Relaxed structures: amorphous SiO2/HfO2 with an oxide layer of 75% Zr and 25% Ba

Each slab has the added oxide between SiO2 below and HfO2 above. Learned potentials melted, quenched and relaxed it. DFT then relaxed only its middle, for up to 12 steps.

A slab (Ba2Hf24O110Si24Zr6), relaxed in r2SCAN:
166
Lattice="10.5 0 0 0 10.5 0 0 0 29" pbc="T T F"
O 3.003 5.303 5.055
O 2.218 7.992 5.088
O 0.328 6.162 5.288
O 0.389 10.054 5.325
O 3.007 0.001 5.618
O 3.948 2.685 5.609
Si 1.937 6.441 5.593
O 8.006 0.011 5.746
O 5.602 4.932 5.835
O 9.13 8.247 5.814
Si 4.059 4.326 5.901
Si 1.809 9.397 5.85
O 8.254 5.712 6.053
Si 9.46 9.825 6.109
Si 9.542 6.713 6.166
Si 3.913 1.186 6.327
O 5.473 0.71 6.483
Si 6.841 5.403 6.832
Si 6.946 0.243 6.989
O 2.064 6.485 7.218
O 3.537 4.511 7.381
O 1.465 8.93 7.413
O 9.767 10.467 7.599
O 6.519 6.773 7.656
O 10.076 6.903 7.692
O 3.166 1.264 7.773
O 7.665 1.368 7.94
O 7.048 4.171 7.888
O 6.835 9.361 7.859
Si 1.074 7.456 8.053
Si 9.141 1.09 8.615
Si 6.793 7.977 8.714
O 10.055 2.446 8.851
Si 3.805 4.272 9.021
Si 3.23 1.299 9.354
Si 6.93 4.454 9.482
O 5.363 8.194 9.537
O 5.309 4.526 9.621
O 1.207 7.242 9.64
O 3.711 2.788 9.664
O 4.383 0.251 9.793
O 10.498 4.876 9.802
O 2.689 5.119 9.803
O 8.012 8.02 9.791
O 9.011 0.406 10.095
O 1.815 1.128 10.09
Si 9.748 3.471 10.074
O 8.072 3.463 10.184
O 7.293 5.823 10.156
Si 1.296 5.748 10.342
Si 4.716 9.326 10.491
Si 7.929 6.977 11.093
O 3.374 8.807 11.232
O 10.487 2.786 11.334
Si 1.136 1.644 11.487
Si 9.405 10.373 11.588
O 5.796 9.737 11.666
O 9.48 8.771 11.772
O 1.276 5.947 11.926
O 0.409 0.323 12.038
O 9.03 6.236 12.023
Ba 6.228 2.158 12.212
O 6.815 7.421 12.179
O 2.261 2.193 12.489
O 8.4 0.532 12.657
Zr 0.112 7.445 12.795
Si 6.051 8.648 12.878
Si 3.235 8.905 12.879
O 7.021 4.267 13.16
O 3.394 10.463 13.283
O 4.59 8.137 13.4
O 1.876 8.238 13.36
Si 2.986 1.448 13.794
O 4.278 2.391 14.007
O 10.027 4.253 14.139
Zr 8.183 5.359 14.102
O 6.839 9.302 14.105
O 9.693 7.254 14.514
Ba 2.413 4.71 14.574
Hf 8.267 0.406 14.694
O 6.886 1.669 14.752
O 1.972 1.495 15.003
O 6.943 6.505 15.16
O 9.699 1.746 15.283
Si 9.849 3.389 15.494
Zr 5.347 2.42 15.934
O 0.605 9.569 15.897
Hf 6.558 8.227 15.984
O 8.498 4.083 16.127
O 8.225 9.59 16.216
O 1.179 6.339 16.303
O 0.692 3.491 16.413
O 4.148 4.01 16.391
Hf 10.39 7.773 16.412
O 4.767 8.633 16.529
Hf 0.88 0.857 16.587
O 4.543 0.875 16.556
O 6.38 2.967 17.661
O 9.547 6.107 17.78
O 7.227 7.969 17.821
O 2.4 0.863 17.88
O 9.712 0.892 17.931
Zr 1.025 4.997 17.958
O 2.98 5.97 18.045
Hf 4.159 9.888 17.972
O 6.243 5.555 18.147
Hf 7.992 4.46 18.203
O 6.365 0.111 18.263
Hf 4.429 4.561 18.322
O 9.997 8.609 18.261
O 2.478 8.807 18.429
Hf 8.222 9.783 18.428
O 2.325 3.64 18.756
O 10.01 3.785 18.776
Hf 6.244 1.776 19.448
O 4.789 8.403 19.372
Zr 6.342 7.166 19.532
Zr 2.974 7.309 19.523
Hf 2.781 1.896 19.59
Hf 9.679 2.006 19.626
O 4.623 3.037 19.615
Hf 9.581 7.159 19.59
O 7.83 3.086 19.671
O 0.977 6.244 19.842
O 4.378 0.576 19.914
O 8.077 5.805 19.978
O 8.042 8.46 20.031
O 8.12 0.642 20.053
O 0.971 1.114 20.139
O 4.574 5.904 20.076
O 2.768 1.856 21.717
O 6.265 1.857 21.713
O 9.766 1.858 21.714
O 2.769 7.104 21.7
O 6.272 7.107 21.699
O 9.775 7.104 21.698
O 2.772 4.575 21.9
O 6.27 4.578 21.892
O 9.77 4.577 21.898
O 2.77 9.829 21.904
O 6.269 9.831 21.908
O 9.771 9.831 21.902
Hf 1.02 0.445 22.196
Hf 4.519 0.446 22.2
Hf 8.021 0.446 22.197
Hf 1.022 5.692 22.18
Hf 4.521 5.693 22.179
Hf 8.021 5.695 22.178
Hf 2.771 3.11 23.298
Hf 6.269 3.113 23.293
Hf 9.768 3.111 23.296
Hf 2.77 8.353 23.288
Hf 6.271 8.355 23.289
Hf 9.772 8.354 23.285
O 1.016 1.811 23.67
O 4.521 1.815 23.674
O 8.018 1.816 23.669
O 1.02 4.254 23.714
O 4.521 4.259 23.714
O 8.017 4.26 23.712
O 1.02 7.056 23.656
O 4.524 7.061 23.651
O 8.023 7.062 23.651
O 1.02 9.498 23.717
O 4.517 9.502 23.723
O 8.023 9.502 23.718

A slab (Ba2Hf24O110Si24Zr6), relaxed in r2SCAN:
166
Lattice="10.5 0 0 0 10.5 0 0 0 29" pbc="T T F"
O 7.656 1.917 5.231
O 2.867 2.865 5.196
O 5.545 3.432 5.162
O 0.218 3.483 5.157
O 0.972 0.906 5.294
O 0.403 8.743 5.351
O 8.999 10.304 5.351
O 10.279 6.094 5.468
O 8.203 4.44 5.567
Si 1.363 2.436 5.684
Si 7.058 3.302 5.779
Si 9.795 4.607 5.918
O 2.228 7.192 5.88
Si 0.024 10.211 5.872
Si 4.264 2.882 6.042
Si 7.805 0.562 6.096
Si 0.621 7.326 6.091
O 6.435 10.212 6.092
O 4.045 9.175 6.341
O 4.459 1.349 6.57
Si 3.308 7.849 6.889
Si 5.028 10.358 6.874
O 4.31 6.599 7.179
O 1.403 2.57 7.306
O 6.815 3.069 7.35
O 4.238 3.925 7.299
O 10.083 4.404 7.529
O 0.079 10.281 7.51
O 8.265 0.832 7.641
O 2.075 5.135 7.711
O 0.199 7.421 7.676
Si 3.682 5.298 7.933
Si 1.043 3.939 8.106
O 2.537 8.238 8.278
O 5.268 10.115 8.453
Si 9.358 0.05 8.562
Si 7.146 3.373 8.904
O 6.918 4.958 9.05
Si 1.148 7.81 8.972
O 8.515 9.298 9.153
O 6.585 7.454 9.293
O 8.66 3.148 9.365
O 4.402 5.545 9.388
O 0.798 3.451 9.616
O 9.969 1.007 9.72
Si 5.954 6.03 9.728
O 6.212 2.541 9.963
O 1.786 6.673 9.985
O 0.558 8.92 10.024
Si 4.776 9.719 9.991
Si 9.984 2.588 10.071
Si 7.376 8.641 10.096
O 4.098 8.213 10.369
O 3.855 0.329 10.647
O 6.264 9.664 10.657
Si 2.917 7.279 11.036
O 6.021 5.9 11.364
O 8.036 8.044 11.419
Si 5.957 2.659 11.568
O 9.945 2.859 11.649
Si 0.86 9.221 11.649
O 4.714 3.682 11.83
O 1.387 0.189 12.006
O 3.442 6.057 11.966
O 2.035 8.169 12.044
O 7.338 3.433 12.19
Si 4.793 5.253 12.262
O 5.692 1.295 12.383
Zr 3.276 0.549 12.606
O 10.149 8.806 12.626
Si 8.828 2.807 12.791
Si 8.658 8.245 12.893
O 8.527 1.323 13.235
O 8.68 6.731 13.466
O 3.792 9.471 13.598
Hf 7.486 5.194 13.652
O 5.37 5.398 13.752
O 9.092 3.924 13.918
O 7.976 9.256 13.97
Zr 6.846 0.691 14.083
O 3.338 1.876 14.089
O 6.271 2.456 14.8
O 0.414 0.029 15.402
O 5.757 7.732 15.392
O 5.219 0.14 15.546
O 7.197 5.12 15.489
Zr 4.106 8.807 15.461
Ba 0.703 5.919 15.57
Hf 4.448 2.265 15.68
Zr 9.297 9.511 15.932
O 7.868 0.593 15.962
O 3.421 6.951 16.089
O 4.236 4.183 16.203
Hf 5.413 5.927 16.155
O 9.49 7.537 16.168
O 2.638 9.287 16.948
Zr 1.39 0.539 17.067
O 2.819 2.174 17.095
Ba 8.172 3.323 17.11
Hf 6.423 10.443 17.221
O 7.76 8.951 17.44
O 5.575 1.884 17.56
O 10.446 1.986 17.634
O 6.911 5.869 17.736
O 10.349 9.585 17.717
O 5.023 8.934 17.808
O 9.773 5.498 17.852
O 1.972 5.663 17.951
Hf 3.171 4.006 18.144
O 4.493 5.769 18.149
Zr 8.469 7.144 18.052
Hf 3.165 7.523 18.178
O 6.815 0.274 19.202
O 1.548 0.45 19.224
O 1.62 3.676 19.401
O 1.609 7.729 19.354
O 6.829 3.707 19.481
Hf 0.425 5.49 19.452
Hf 5.671 1.968 19.615
Hf 0.258 2.113 19.583
Hf 5.944 5.494 19.561
Hf 0.372 9.336 19.6
O 6.932 7.357 19.729
Hf 5.746 8.995 19.722
O 4.307 3.737 19.834
O 9.615 7.35 19.834
O 4.267 7.541 20.008
O 4.467 0.362 20.124
O 9.605 0.422 20.129
O 9.686 3.88 20.051
O 0.254 2.128 21.701
O 5.503 2.127 21.699
O 0.256 5.628 21.702
O 5.505 5.629 21.701
O 0.255 9.127 21.7
O 5.505 9.127 21.701
O 2.976 2.126 21.895
O 8.227 2.125 21.895
O 2.976 5.624 21.896
O 8.227 5.624 21.896
O 2.977 9.123 21.896
O 8.226 9.124 21.896
Hf 4.09 0.374 22.183
Hf 9.34 0.375 22.183
Hf 4.09 3.874 22.184
Hf 9.342 3.874 22.184
Hf 4.091 7.374 22.186
Hf 9.341 7.375 22.185
Hf 1.504 2.123 23.284
Hf 6.754 2.123 23.285
Hf 1.504 5.623 23.287
Hf 6.755 5.623 23.286
Hf 1.505 9.121 23.286
Hf 6.754 9.122 23.285
O 0.209 0.377 23.658
O 2.65 0.373 23.707
O 5.458 0.378 23.657
O 7.9 0.372 23.707
O 0.208 3.877 23.659
O 2.65 3.873 23.71
O 5.459 3.877 23.656
O 7.9 3.873 23.709
O 0.208 7.378 23.66
O 2.649 7.371 23.709
O 5.458 7.377 23.66
O 7.899 7.372 23.708

A slab (Ba2Hf24O110Si24Zr6), relaxed in r2SCAN:
166
Lattice="10.5 0 0 0 10.5 0 0 0 29" pbc="T T F"
O 1.528 5.65 5.14
O 10.086 7.745 5.24
O 2.357 2.89 5.342
O 7.409 8.107 5.328
O 4.692 8.739 5.281
O 2.846 0.21 5.389
O 0.362 1.265 5.415
O 3.949 4.829 5.765
Si 0.961 7.053 5.822
O 2.122 8.178 5.76
O 8.904 10.155 5.809
Si 1.901 1.433 5.903
Si 2.369 4.428 5.895
O 8.444 2.309 6.041
Si 8.849 8.543 5.961
Si 3.306 9.261 5.987
O 6.804 4.389 6.054
Si 5.981 8.136 6.091
Si 9.491 1.085 6.261
Si 5.364 5.053 6.535
O 5.612 6.641 6.575
Si 8.04 3.655 6.864
O 9.398 4.539 7.116
O 0.579 6.617 7.339
O 1.598 4.3 7.351
O 6.166 9.104 7.399
O 1.927 1.31 7.536
O 8.875 8.168 7.535
O 3.611 9.394 7.587
O 9.86 1.13 7.848
Si 0.256 5.11 7.854
O 5.057 4.369 7.966
O 7.438 3.297 8.341
Si 4.966 9.235 8.478
Si 0.757 1.27 8.653
O 0.345 9.439 8.759
Si 9.555 8.565 8.96
Si 6.276 4.25 9.064
O 6.995 5.711 9.317
O 0.451 5.124 9.43
O 4.62 7.929 9.424
O 5.499 10.428 9.423
O 0.17 2.565 9.58
O 9.274 7.036 9.709
O 1.788 0.789 9.92
O 8.687 9.368 10.219
Si 10.37 3.934 10.309
Si 8.255 5.972 10.298
O 5.684 3.883 10.562
O 8.819 4.414 10.575
Si 5.434 0.056 11.025
Si 4.429 7.707 11.015
O 4.208 1.111 11.228
Si 2.595 0.983 11.256
O 0.404 8.522 11.36
O 3.188 4.404 11.52
O 5.011 6.279 11.496
O 2.887 7.69 11.575
O 5.169 9.034 11.633
Si 9.525 9.384 11.584
Si 4.787 4.675 11.729
O 0.487 4.085 11.787
O 7.784 6.315 11.849
O 6.7 0.594 11.876
O 2.079 2.141 12.242
Si 1.765 8.676 12.17
O 2.444 10.167 12.232
O 9.857 0.191 12.444
Si 1.97 3.742 12.356
O 8.815 8.511 12.875
Ba 7.961 3.508 13.098
O 5.255 4.188 13.206
Si 8.102 7.089 13.242
O 1.414 8.648 13.763
Zr 6.611 0.148 13.852
O 1.889 4.152 13.886
O 8.991 6.085 14.224
O 4.887 9.901 14.247
O 6.891 7.374 14.284
O 6.293 1.985 14.432
Hf 10.082 9.987 14.435
Zr 2.99 10.291 14.558
O 8.292 0.059 14.887
O 0.968 0.851 14.898
O 3.483 1.757 14.977
Zr 4.91 3.262 15.184
Zr 1.583 2.79 15.445
Ba 1.412 6.559 15.44
O 6.593 4.537 15.819
O 10.421 3.799 15.876
Zr 7.659 6.238 15.858
O 10.151 8.691 15.945
O 3.213 4.154 16.001
O 2.989 9.079 16.002
O 5.064 2.704 17.345
O 7.772 7.599 17.306
O 1.569 2.623 17.547
O 8.536 5.221 17.585
O 8.452 2.657 17.734
O 1.454 5.172 17.829
O 1.506 7.866 17.767
O 4.968 7.918 17.759
O 1.457 10.424 17.802
O 5.017 10.415 17.77
Hf 10.202 3.838 17.922
O 4.968 5.16 17.943
Hf 10.339 9.19 17.897
O 8.444 10.196 17.887
Zr 6.735 3.831 18.015
Hf 3.238 9.096 18.02
Hf 3.257 3.991 18.063
Hf 6.625 9.123 18.17
Hf 4.966 1.267 19.248
O 10.017 7.685 19.232
Hf 8.5 1.232 19.253
Hf 1.501 1.277 19.273
Hf 1.41 6.542 19.305
Hf 8.392 6.493 19.27
Hf 4.923 6.595 19.327
O 3.292 2.446 19.396
O 10.285 2.405 19.398
O 6.655 2.39 19.453
O 3.191 7.679 19.552
O 6.729 7.713 19.638
O 6.819 5.11 19.689
O 10.131 5.158 19.689
O 3.23 10.417 19.713
O 10.246 10.423 19.727
O 3.157 5.186 19.757
O 6.687 10.411 19.769
O 1.455 1.057 21.401
O 4.956 1.056 21.403
O 8.458 1.058 21.402
O 1.458 6.305 21.4
O 4.957 6.306 21.398
O 8.456 6.308 21.4
O 1.46 3.779 21.596
O 4.959 3.779 21.597
O 8.458 3.781 21.596
O 1.463 9.03 21.598
O 4.959 9.029 21.598
O 8.459 9.031 21.597
Hf 3.209 4.894 21.884
Hf 6.709 4.894 21.884
Hf 10.209 4.894 21.883
Hf 3.211 10.144 21.888
Hf 6.709 10.145 21.887
Hf 10.21 10.144 21.885
Hf 1.459 2.308 22.985
Hf 4.959 2.309 22.987
Hf 8.459 2.309 22.985
Hf 1.46 7.557 22.984
Hf 4.958 7.556 22.985
Hf 8.458 7.558 22.984
O 3.207 1.016 23.357
O 6.709 1.016 23.357
O 10.209 1.012 23.357
O 3.209 3.457 23.414
O 6.71 3.456 23.411
O 10.209 3.453 23.408
O 3.211 6.265 23.354
O 6.707 6.265 23.354
O 10.208 6.262 23.355
O 3.209 8.706 23.416
O 6.709 8.705 23.413
O 10.209 8.702 23.408

A slab (Ba2Hf24O110Si24Zr6), relaxed in r2SCAN:
166
Lattice="10.5 0 0 0 10.5 0 0 0 29" pbc="T T F"
O 2.196 9.582 5.132
O 3.457 1.497 5.272
O 4.907 9.695 5.291
O 2.229 6.995 5.417
O 3.56 4.339 5.515
O 10.252 8.343 5.648
Si 3.481 10.419 5.703
Si 1.383 8.343 5.851
O 7.583 8.795 5.902
Si 3.714 2.834 6.202
Si 2.72 5.62 6.181
O 10.402 2.577 6.412
Si 6.082 9.27 6.367
O 9.355 0.16 6.488
O 1.267 4.969 6.502
Si 9.071 9.065 6.559
O 5.261 2.635 6.722
O 6.335 0.138 7.183
Si 0.986 3.529 7.176
O 5.471 8.047 7.231
Si 9.438 1.567 7.268
O 2.467 2.821 7.298
O 3.37 10.364 7.343
O 7.912 2.169 7.421
O 3.667 6.087 7.428
Si 6.341 1.71 7.538
O 1.453 8.596 7.457
O 9.073 8.654 8.147
Si 4.519 7.212 8.24
Si 2.511 9.425 8.361
O 0.241 3.894 8.549
O 10.253 1.353 8.662
O 9.43 6.233 8.888
O 3.45 8.221 8.951
O 5.861 1.601 9.207
O 5.449 6.449 9.303
Si 9.135 7.697 9.435
Si 0.121 5.223 9.467
O 1.752 10.337 9.451
Si 0.587 0.864 9.915
O 1.543 5.778 9.897
O 7.668 7.798 10.165
O 10.337 8.023 10.493
Si 6.289 7.067 10.56
Si 5.44 1.07 10.747
O 4.21 10.413 10.71
O 9.991 0.102 10.818
O 9.784 4.694 10.763
O 1.18 2.046 10.9
O 5.165 7.978 11.296
O 2.528 8.164 11.375
O 6.609 0.164 11.519
O 6.541 5.775 11.49
Si 3.948 9.059 11.617
Ba 3.362 5.39 11.726
Si 0.946 7.842 11.676
O 5.084 2.282 11.787
Si 10.115 5.141 12.25
O 0.732 6.372 12.406
Si 10.068 10.266 12.377
Si 0.94 2.369 12.486
O 0.547 9.033 12.736
O 0.219 3.767 12.868
O 8.78 5.64 12.94
Si 7.174 5.759 13.013
O 8.653 9.922 12.982
Si 7.169 0.087 13.055
O 0.125 1.111 13.133
O 4.064 9.299 13.181
O 2.339 2.507 13.276
O 7.198 1.597 13.647
O 6.478 4.52 13.749
O 6.811 7.127 13.732
Hf 5.468 2.72 13.832
O 3.659 6.579 14.112
O 6.569 9.785 14.328
Zr 5.109 7.998 14.392
O 3.899 3.771 14.771
O 4.717 1.149 14.95
Si 2.479 2.963 14.873
O 1.545 4.237 15.284
O 8.809 5.243 15.605
O 6.366 2.962 15.72
Ba 0.004 0.006 15.774
Zr 6.696 0.927 15.895
O 2.164 1.742 15.854
Zr 3.358 5.645 15.967
O 5.372 6.064 16.027
Zr 6.957 4.854 16.223
O 4.848 8.757 16.158
Zr 0.107 5.301 16.348
O 1.577 6.7 16.263
O 2.094 9.441 16.424
Hf 3.723 0.109 16.497
O 8.466 1.451 16.635
O 5.731 0.409 17.465
O 3.101 4.223 17.723
O 3.59 6.761 17.787
O 0.118 3.906 17.893
O 7.203 6.421 17.885
O 10.167 6.435 17.936
O 3.42 1.365 18.032
O 7.378 3.84 17.971
Hf 1.914 8.066 18.024
O 10.392 9.021 18.021
O 0.228 1.367 18.063
O 7.212 8.983 18.073
Zr 5.389 7.901 18.158
Hf 8.969 2.535 18.289
O 3.659 9.241 18.289
Hf 1.884 2.56 18.403
Hf 8.747 7.759 18.602
O 8.618 1.043 19.52
Hf 3.567 5.243 19.474
O 1.76 6.377 19.512
Hf 6.957 5.086 19.601
O 5.31 6.399 19.561
Hf 0.096 10.407 19.602
Hf 6.856 10.465 19.588
Hf 3.66 0.182 19.728
Hf 0.044 5.253 19.661
O 1.69 9.082 19.924
O 5.36 1.12 20.031
O 1.824 1.167 19.955
O 1.801 3.844 20.018
O 8.932 3.761 20.02
O 5.261 3.99 20.041
O 8.758 6.33 20.022
O 5.404 9.01 20.008
O 8.866 9.09 20.114
O 0.058 4.964 21.717
O 3.557 4.963 21.718
O 7.06 4.965 21.717
O 0.058 10.212 21.699
O 3.555 10.211 21.698
O 7.057 10.212 21.701
O 0.06 2.441 21.908
O 3.562 2.438 21.907
O 7.061 2.441 21.909
O 0.059 7.686 21.9
O 3.56 7.686 21.902
O 7.059 7.686 21.901
Hf 1.811 3.555 22.203
Hf 5.311 3.555 22.204
Hf 8.81 3.557 22.203
Hf 1.809 8.803 22.183
Hf 5.31 8.803 22.183
Hf 8.81 8.802 22.184
Hf 0.06 0.966 23.287
Hf 3.561 0.965 23.286
Hf 7.061 0.966 23.288
Hf 0.059 6.222 23.296
Hf 3.559 6.223 23.297
Hf 7.059 6.223 23.298
O 1.811 2.116 23.723
O 5.312 2.115 23.726
O 8.81 2.115 23.725
O 1.807 4.931 23.672
O 5.309 4.931 23.672
O 8.808 4.931 23.672
O 1.808 7.372 23.717
O 5.309 7.373 23.719
O 8.809 7.372 23.718
O 1.811 10.178 23.652
O 5.308 10.177 23.65
O 8.812 10.175 23.651

A slab (Ba2Hf24O110Si24Zr6), relaxed in r2SCAN:
166
Lattice="10.5 0 0 0 10.5 0 0 0 29" pbc="T T F"
O 2.8 1.732 5.049
O 3.78 4.45 5.143
O 2.109 9.531 5.282
O 5.702 6.305 5.397
O 2.849 6.98 5.474
Si 3.501 2.99 5.832
Si 4.111 5.93 5.793
O 8.087 7.658 5.868
Si 2.239 0.499 5.98
Si 1.842 8.138 6.123
O 0.204 7.961 6.18
O 4.866 2.257 6.322
O 8.111 5.045 6.27
Si 7.133 6.383 6.27
O 0.777 1.049 6.407
O 9.102 10.183 6.385
Si 9.228 8.556 6.637
O 8.94 2.442 6.695
Si 9.775 1.052 6.994
O 2.535 3.349 7.096
O 3.264 0.193 7.261
Si 8.142 3.76 7.295
O 4.159 5.885 7.417
O 6.579 3.515 7.573
O 2.259 8.384 7.692
Si 5.511 2.351 7.796
O 6.653 6.576 7.812
O 4.837 8.443 7.826
O 8.918 8.432 8.228
Si 3.508 9.333 8.155
Si 5.133 6.892 8.26
O 6.283 1.079 8.442
O 9.939 0.973 8.614
Si 2.794 3.078 8.665
O 8.663 4.085 8.806
O 4.367 2.756 8.865
O 1.469 2.365 9.26
O 3.447 9.628 9.73
Si 0.352 1.355 9.834
O 2.746 4.353 9.798
O 4.76 6.814 9.815
Si 9.068 8.2 9.791
O 10.314 7.114 10.215
O 7.698 7.764 10.573
O 1.301 0.378 10.704
Ba 9.838 4.599 10.681
O 9.783 1.937 10.915
O 9.777 9.268 10.863
O 6.127 4.931 11.006
Si 2.559 9.934 11
Si 5.08 6.139 11.199
Si 3.196 4.116 11.322
O 7.251 2.636 11.479
Si 0.3 8.117 11.467
O 1.866 8.526 11.544
O 4.475 3.057 11.673
Si 6.049 3.593 11.932
O 3.708 5.576 11.9
Si 8.554 1.802 11.97
Si 7.335 7.519 12.147
O 3.438 0.048 12.195
O 2.053 3.375 12.19
O 5.719 7.24 12.224
O 8.128 0.332 12.38
O 8.186 6.249 12.69
O 10.486 7.457 12.908
Zr 2.987 1.825 13.111
O 9.154 2.472 13.289
O 7.682 8.599 13.26
O 6.11 4.017 13.474
O 10.087 4.99 13.725
Si 9.464 6.443 13.736
Si 8.352 9.998 13.749
Ba 3.603 8.173 14.014
O 1.737 0.94 14.278
O 9.865 9.886 14.302
O 3.989 2.687 14.644
Zr 9.526 3.418 14.932
O 4.606 10.361 15
O 7.436 10.484 14.97
O 9.137 6.937 15.258
Zr 5.877 3.796 15.46
O 7.828 3.999 15.701
Zr 0.593 0.088 15.756
O 0.789 3.9 15.78
O 2.233 6.245 15.936
O 5.486 7.905 15.874
O 2.136 9.199 16.005
Zr 3.796 1.275 16.117
O 9.606 1.613 16.13
Hf 6.139 9.763 16.221
O 5.75 2.04 16.481
Si 1.46 5.012 16.645
O 1.928 1.502 16.677
O 5.183 5.1 16.816
Zr 8.998 7.173 17.254
Hf 1.911 7.743 17.284
O 10.485 8.566 17.343
O 7.348 8.393 17.435
O 0.351 5.906 17.63
Hf 5.672 6.907 17.656
O 4.607 10.399 17.691
O 7.322 0.329 17.899
O 2.27 4.322 17.865
O 7.541 5.902 17.942
O 3.808 7.698 17.997
O 0.315 0.381 18.07
Hf 9.072 1.557 18.056
O 3.827 2.36 18.249
O 7.634 2.891 18.501
Hf 5.782 1.757 18.556
Hf 1.807 1.884 18.651
O 10.454 2.92 18.685
O 1.925 8.514 19.235
O 9.048 8.234 19.441
O 5.721 8.318 19.45
Hf 3.933 9.328 19.383
Hf 7.385 9.416 19.446
Hf 3.775 4.27 19.46
Hf 7.261 4.605 19.476
Hf 0.602 4.674 19.503
Hf 0.17 9.424 19.453
O 5.488 5.71 19.7
O 5.579 3.277 19.819
O 2.308 0.39 19.885
O 9.059 0.392 19.894
O 9.182 5.329 19.946
O 5.661 0.332 19.983
O 2.25 5.772 19.971
O 2.129 3.229 20.11
O 0.397 4.474 21.574
O 3.898 4.473 21.57
O 7.398 4.472 21.572
O 0.396 9.724 21.57
O 3.898 9.722 21.571
O 7.397 9.723 21.572
O 3.898 1.749 21.767
O 0.397 1.75 21.768
O 7.398 1.75 21.768
O 0.399 7.002 21.765
O 3.898 7 21.768
O 7.399 6.999 21.768
Hf 2.147 0.637 22.053
Hf 5.648 0.637 22.055
Hf 9.146 0.638 22.055
Hf 2.147 5.888 22.056
Hf 5.648 5.888 22.056
Hf 9.148 5.887 22.055
Hf 0.398 3.223 23.156
Hf 3.898 3.223 23.154
Hf 7.398 3.224 23.156
Hf 0.398 8.472 23.154
Hf 3.898 8.473 23.155
Hf 7.399 8.472 23.155
O 2.151 4.518 23.528
O 5.644 4.518 23.529
O 9.145 4.519 23.53
O 2.146 9.768 23.526
O 5.647 9.767 23.529
O 9.146 9.768 23.528
O 2.147 2.077 23.578
O 5.648 2.077 23.58
O 9.148 2.079 23.581
O 2.147 7.327 23.58
O 5.649 7.327 23.58
O 9.15 7.327 23.581
